Relaxed structures: Pm-3n V3Ge(100) on Fm-3m VN(100)

2 cells of V3Ge(100) on 5 of VN(100), with [01-1] along [01-3]; the film is strained by −3.1% and −3.1% in the plane and +2.5% along its normal. The learned potential PET-MAD placed the film on the substrate, for up to three pairs of terminations. DFT then relaxed up to 6 Å on each side of the interface, with the rest of the substrate held and the rest of the film rigid, and the same atoms of each slab alone.

The interface (10 Ge, 30 N and 60 V atoms), relaxed in r2SCAN+rVV10:
100
Lattice="2.8987 5.7975 0 -5.7975 2.8987 0 0 0 35.84" pbc="T T F"
N -5.793 2.902 6.514
N -2.894 2.902 6.514
N 0.005 2.902 6.514
N -2.894 5.801 6.514
N 0.005 5.801 6.514
V -1.449 1.45 6.763
V -4.348 4.349 6.763
V -1.449 4.349 6.763
V 1.45 4.349 6.763
V -1.449 7.248 6.763
V -2.897 2.895 8.564
V 0.002 2.895 8.564
V -2.897 5.794 8.564
V 0.002 5.794 8.564
V -2.897 8.693 8.564
N -1.445 1.447 8.675
N -4.344 4.346 8.675
N -1.445 4.346 8.675
N 1.453 4.346 8.675
N -1.445 7.245 8.675
N 0 0 10.71
V -1.449 1.449 10.71
N -2.899 2.899 10.71
N 0 2.899 10.71
V -4.348 4.348 10.71
V -1.449 4.348 10.71
V 1.449 4.348 10.71
N -2.899 5.798 10.71
N 0 5.798 10.71
V -1.449 7.247 10.71
V 0.154 2.897 12.668
V -2.933 3.059 12.677
N -1.353 4.348 12.712
V -2.911 5.628 12.668
V 0.154 5.838 12.673
V 2.7 5.791 12.68
N -1.452 7.236 12.726
N -1.452 1.561 12.757
N -4.425 4.284 12.815
N 1.498 4.287 12.803
N -2.883 2.857 14.747
V -1.572 4.322 14.729
N -2.925 5.835 14.736
N -0.042 5.761 14.74
V -1.46 1.35 14.806
N 0.011 2.877 14.778
V -1.399 7.283 14.806
N -5.774 2.888 14.859
V 1.424 4.391 14.948
V -4.31 4.323 14.965
V -2.941 2.971 16.735
V -0.085 3.057 16.701
V -2.891 5.652 16.683
V 0.096 5.766 16.723
N -1.442 1.491 16.818
N -1.452 4.383 16.759
N -1.447 7.21 16.815
V 2.835 5.757 16.91
N 1.43 4.292 17.044
N -4.375 4.352 17.032
V -1.646 6.843 18.649
V -1.272 1.841 18.667
V -4.168 4.641 18.934
V 1.209 3.997 18.973
Ge -1.464 4.325 19.787
Ge 2.879 5.774 19.895
V -3.286 2.579 20.081
V 0.35 6.082 20.074
V -0.73 2.159 21.033
V -2.202 6.485 21.023
Ge 1.435 2.872 22.288
V -4.752 3.241 22.283
V -2.515 3.98 22.268
V -0.407 4.665 22.263
V 1.818 5.402 22.283
Ge -0.017 7.223 22.363
V -0.714 2.155 23.462
V -2.214 6.487 23.46
V -3.265 2.484 24.704
V 1.083 3.934 24.704
Ge -1.462 4.323 24.703
V -4.008 4.711 24.704
Ge 2.887 5.773 24.703
V 0.34 6.161 24.704
V -0.737 2.149 25.922
V -2.187 6.497 25.922
Ge 1.436 2.872 27.052
V -4.743 3.228 27.111
V -2.53 3.966 27.107
V -0.395 4.677 27.111
V 1.818 5.415 27.107
Ge -0.013 7.22 27.052
V -0.738 2.151 28.39
V -2.187 6.499 28.39
V -3.231 2.376 29.425
V 1.117 3.825 29.425
V -4.048 4.822 29.427
V 0.301 6.271 29.427
Ge -1.465 4.324 29.5
Ge 2.884 5.773 29.5

The slab of Fm-3m VN(100) alone (30 N and 30 V atoms), relaxed in r2SCAN+rVV10:
60
Lattice="2.8987 5.7975 0 -5.7975 2.8987 0 0 0 24" pbc="T T F"
N -5.793 2.902 6.773
N -2.894 2.902 6.773
N 0.005 2.902 6.773
N -2.894 5.801 6.773
N 0.005 5.801 6.773
V -1.449 1.45 7.021
V -4.348 4.349 7.021
V -1.449 4.349 7.021
V 1.45 4.349 7.021
V -1.449 7.248 7.021
V -2.897 2.895 8.823
V 0.002 2.895 8.823
V -2.897 5.794 8.823
V 0.002 5.794 8.823
V -2.897 8.693 8.823
N -1.445 1.447 8.934
N -4.344 4.346 8.934
N -1.445 4.346 8.934
N 1.453 4.346 8.934
N -1.445 7.245 8.934
N 0 0 10.969
V -1.449 1.449 10.969
N -2.899 2.899 10.969
N 0 2.899 10.969
V -4.348 4.348 10.969
V -1.449 4.348 10.969
V 1.449 4.348 10.969
N -2.899 5.798 10.969
N 0 5.798 10.969
V -1.449 7.247 10.969
V -0.001 0.207 12.918
V 0.035 2.721 12.904
V -2.904 2.823 12.915
V -2.712 5.797 12.938
V -0.174 5.777 12.927
N -1.534 1.406 13.024
N -1.426 4.236 13.047
N 1.442 4.333 12.975
N -1.493 7.319 13.041
N -4.238 4.355 13.052
N 0.045 2.871 15.014
N 2.862 5.747 14.996
N -0.003 5.87 15.017
N -2.845 2.89 15.092
V 1.35 4.351 15.074
N -2.903 5.774 15.07
V -1.342 1.469 15.153
V -4.357 4.246 15.172
V -1.375 4.359 15.157
V -1.47 7.305 15.162
V -5.726 2.901 16.942
V -0.03 5.689 16.938
V -2.971 2.932 16.997
V 0.022 2.912 16.957
V -2.822 5.801 16.967
N -1.447 1.421 17.141
N 1.49 4.356 17.174
N -1.458 4.295 17.274
N -4.341 4.392 17.265
N -1.408 7.232 17.255

The strained slab of Pm-3n V3Ge(100) alone (10 Ge and 30 V atoms), relaxed in r2SCAN+rVV10:
40
Lattice="2.8987 5.7975 0 -5.7975 2.8987 0 0 0 24" pbc="T T F"
V -0.95 2.033 6.619
V -1.856 6.558 6.619
Ge -1.403 4.295 7.701
Ge -2.851 8.644 7.694
V -3.211 2.472 7.825
V 1.172 3.821 7.785
V -3.977 4.769 7.788
V 0.407 6.116 7.83
V -0.656 2.128 8.859
V -2.148 6.464 8.859
V -4.694 3.199 10.148
V -2.459 3.943 10.15
V 1.89 5.393 10.148
V -0.345 4.648 10.15
Ge -4.301 5.745 10.203
Ge 0.047 7.195 10.174
V -0.685 2.119 11.369
V -2.119 6.472 11.369
V -3.204 2.458 12.563
V 1.144 3.907 12.563
Ge -1.401 4.296 12.562
V -3.947 4.684 12.563
V 0.401 6.134 12.563
Ge -2.85 8.644 12.562
V -0.676 2.122 13.781
V -2.126 6.47 13.781
Ge -4.3 5.744 14.911
Ge 0.048 7.193 14.911
V -4.682 3.201 14.971
V -2.469 3.939 14.966
V -0.334 4.65 14.971
V 1.879 5.388 14.966
V -0.677 2.124 16.249
V -2.126 6.472 16.249
V -3.17 2.349 17.284
V 1.178 3.798 17.284
V -3.987 4.795 17.286
V 0.361 6.244 17.286
Ge -1.404 4.297 17.359
Ge -2.853 8.645 17.359

The interface (10 Ge, 30 N and 60 V atoms), relaxed in r2SCAN+rVV10:
100
Lattice="2.8987 5.7975 0 -5.7975 2.8987 0 0 0 38.4" pbc="T T F"
N -5.793 2.902 7.625
N -2.894 2.902 7.625
N 0.005 2.902 7.625
N -2.894 5.801 7.625
N 0.005 5.801 7.625
V -1.449 1.45 7.873
V -4.348 4.349 7.873
V -1.449 4.349 7.873
V 1.45 4.349 7.873
V -1.449 7.248 7.873
V -2.897 2.895 9.675
V 0.002 2.895 9.675
V -2.897 5.794 9.675
V 0.002 5.794 9.675
V -2.897 8.693 9.675
N -1.445 1.447 9.786
N -4.344 4.346 9.786
N -1.445 4.346 9.786
N 1.453 4.346 9.786
N -1.445 7.245 9.786
N 0 0 11.821
V -1.449 1.449 11.821
N -2.899 2.899 11.821
N 0 2.899 11.821
V -4.348 4.348 11.821
V -1.449 4.348 11.821
V 1.449 4.348 11.821
N -2.899 5.798 11.821
N 0 5.798 11.821
V -1.449 7.247 11.821
V -2.746 2.91 13.791
V -0.218 2.896 13.782
N -4.339 4.349 13.787
V 0.03 5.875 13.771
V -2.936 5.988 13.768
V -2.903 8.494 13.786
N -1.404 1.367 13.925
N 1.337 4.337 13.902
N -1.478 4.461 13.873
N -1.374 7.271 13.906
N -0.009 2.909 15.817
V -4.255 4.353 15.765
N -2.897 2.825 15.854
N -5.752 2.887 15.903
N -2.91 5.861 15.867
V -1.528 4.354 15.962
V 1.449 4.433 16.026
N -0.031 5.782 15.971
V -1.459 1.379 16.078
V -1.431 7.181 16.173
V 0.044 2.76 17.726
V -2.874 3.204 17.794
N -4.399 4.319 17.794
V -0.195 0.102 17.913
V -2.837 5.642 17.862
N 1.448 4.23 18.043
N -1.313 4.31 18.025
V 0.192 5.843 17.976
N -1.48 7.317 18.195
N -1.54 1.629 18.258
V -3.091 2.059 20.039
V -1.068 2.996 19.979
V 1.311 3.799 19.954
V -2.337 7.292 20.096
Ge -4.931 4.085 20.226
Ge -0.586 5.421 20.387
V -2.791 4.768 21.114
V 1.619 6.205 21.163
Ge -2.037 2.591 22.447
V 0.499 2.2 22.507
V -4.579 2.971 22.504
Ge -3.483 6.925 22.455
V -0.218 4.396 22.577
V -0.945 6.565 22.556
V -2.756 4.766 23.664
V 1.594 6.206 23.655
V -3.1 2.233 24.879
V -0.967 2.933 24.874
V 1.253 3.678 24.867
Ge -4.931 4.032 24.903
Ge -0.583 5.484 24.927
V -2.419 7.288 24.875
V -2.758 4.756 26.087
V 1.59 6.206 26.087
V 0.513 2.192 27.315
Ge -2.033 2.582 27.258
V -4.58 2.972 27.313
V -0.232 4.421 27.313
V -0.937 6.54 27.315
Ge -3.482 6.93 27.258
V -2.758 4.757 28.598
V 1.59 6.206 28.598
V -3.041 2.247 29.651
V -1.03 2.917 29.658
V 1.307 3.696 29.651
V -2.479 7.265 29.658
Ge -4.933 4.031 29.806
Ge -0.585 5.481 29.806
V -2.76 4.758 30.828
V 1.588 6.207 30.828

The strained slab of Pm-3n V3Ge(100) alone (10 Ge and 30 V atoms), relaxed in r2SCAN+rVV10:
40
Lattice="2.8987 5.7975 0 -5.7975 2.8987 0 0 0 24" pbc="T T F"
Ge -4.586 3.832 6.575
Ge -0.238 5.281 6.575
V -2.701 2.044 6.771
V -0.675 2.72 6.769
V 1.65 3.494 6.769
V -2.126 7.067 6.768
V -2.412 4.555 7.687
V 1.936 6.006 7.687
V 0.857 1.999 9.018
V -4.23 2.765 9.016
V 0.118 4.215 9.017
V -0.593 6.346 9.018
Ge -1.687 2.382 9.096
Ge -3.136 6.73 9.096
V -2.412 4.555 10.238
V 1.936 6.005 10.238
V -2.763 2.023 11.426
V -0.612 2.74 11.427
V 1.586 3.473 11.426
Ge -4.586 3.831 11.425
Ge -0.238 5.28 11.425
V -2.062 7.088 11.427
V -2.412 4.556 12.619
V 1.936 6.005 12.619
V 0.859 1.991 13.848
Ge -1.686 2.381 13.79
V -4.233 2.771 13.845
V 0.115 4.22 13.845
V -0.591 6.339 13.848
Ge -3.136 6.729 13.79
V -2.412 4.556 15.13
V 1.936 6.005 15.13
V -2.695 2.046 16.184
V -0.684 2.716 16.19
V 1.654 3.496 16.184
V -2.133 7.064 16.19
Ge -4.587 3.831 16.339
Ge -0.238 5.28 16.339
V -2.414 4.557 17.36
V 1.935 6.007 17.36
